Relaxed crystal structures

HoFe3(BO3)4 (R32), relaxed in r2SCAN+U:
{"group": "R32", "cell": {"a": 9.542, "c": 7.563}, "sites": [["Ho", "3a", 0, 0, 0], ["Fe", "9d", 0.5477, 0, 0], ["B", "3b", 0, 0, 0.5], ["B", "9e", 0.4504, 0, 0.5], ["O", "9e", 0.5939, 0, 0.5], ["O", "9e", 0.8561, 0, 0.5], ["O", "18f", 0.0225, 0.2085, 0.1799]]}
